Relaxed structures: P63/mmc Zn(0001) on P63/mmc WB2(0001)

4 cells of Zn(0001) on 3 of WB2(0001), with [2-1-10] along [1-100]; the film is strained by −0.9% and −0.9% in the plane and +2.4% along its normal. The learned potential PET-MAD placed the film on the substrate, for up to three pairs of terminations. DFT then relaxed up to 6 Å on each side of the interface, with the rest of the substrate held and the rest of the film rigid, and the same atoms of each slab alone.

The interface (B24W12Zn20), relaxed in r2SCAN+rVV10:
56
Lattice="0 5.2063 0 -4.5088 -2.6031 0 0 0 38.4" pbc="T T F"
B -4.508 -0.87 7.258
B -3.004 -0.002 7.271
B -3.005 1.734 7.258
B -4.507 2.602 7.271
B -1.501 2.602 7.271
B -1.502 4.337 7.258
W -4.506 0.869 8.837
W -1.5 0.869 8.837
W -3.003 3.472 8.837
B -3.006 1.735 10.425
B 0 1.735 10.425
B -1.503 4.338 10.425
B -1.503 0.865 11.075
B -3.006 3.468 11.075
B 0 3.468 11.075
W -1.503 -0.868 12.636
W -3.006 1.735 12.636
W 0 1.735 12.636
B -3.006 -1.735 14.229
B -3.006 0 14.229
B 0 0 14.229
B -1.503 0.868 14.229
B -1.503 2.603 14.229
B 0 3.471 14.229
W -4.505 -0.868 15.828
W -3.004 1.732 15.828
W -1.499 4.337 15.826
B -4.507 0.866 17.447
B -1.498 0.866 17.446
B -3.002 3.466 17.446
B -3 1.749 18.073
B -0.011 1.726 18.073
B -1.487 4.327 18.072
W -3.009 -1.656 19.583
W -4.432 0.831 19.585
W -1.568 0.818 19.582
Zn -3.002 0.001 21.836
Zn -0.582 1.386 21.912
Zn -2.984 2.42 21.918
Zn -0.899 3.993 21.924
Zn -3.751 -1.301 24.211
Zn -1.501 0.003 24.207
Zn -3.757 1.304 24.205
Zn -1.496 2.604 24.233
Zn -3.002 -0.001 26.532
Zn -0.747 1.3 26.532
Zn -3.002 2.602 26.532
Zn -0.747 3.903 26.532
Zn -3.758 -1.301 28.871
Zn -1.503 0.001 28.871
Zn -3.758 1.302 28.871
Zn -1.503 2.604 28.871
Zn -3.006 0 31.291
Zn -0.751 1.302 31.291
Zn -3.006 2.603 31.291
Zn -0.751 3.905 31.291

The strained slab of P63/mmc Zn(0001) alone (Zn20), relaxed in r2SCAN+rVV10:
20
Lattice="0 5.2063 0 -4.5088 -2.6031 0 0 0 23.04" pbc="T T F"
Zn -3.014 0.004 6.772
Zn -0.76 1.306 6.772
Zn -3.014 2.607 6.771
Zn -0.759 3.909 6.771
Zn -3.771 -1.309 9.156
Zn -1.517 -0.008 9.157
Zn -3.771 1.294 9.158
Zn -1.517 2.596 9.157
Zn -3.012 0.001 11.506
Zn -0.757 1.302 11.506
Zn -3.012 2.604 11.506
Zn -0.757 3.905 11.506
Zn -3.768 -1.299 13.845
Zn -1.513 0.003 13.845
Zn -3.768 1.304 13.845
Zn -1.513 2.606 13.845
Zn -3.016 0.002 16.265
Zn -0.761 1.304 16.265
Zn -3.016 2.605 16.265
Zn -0.761 3.907 16.265
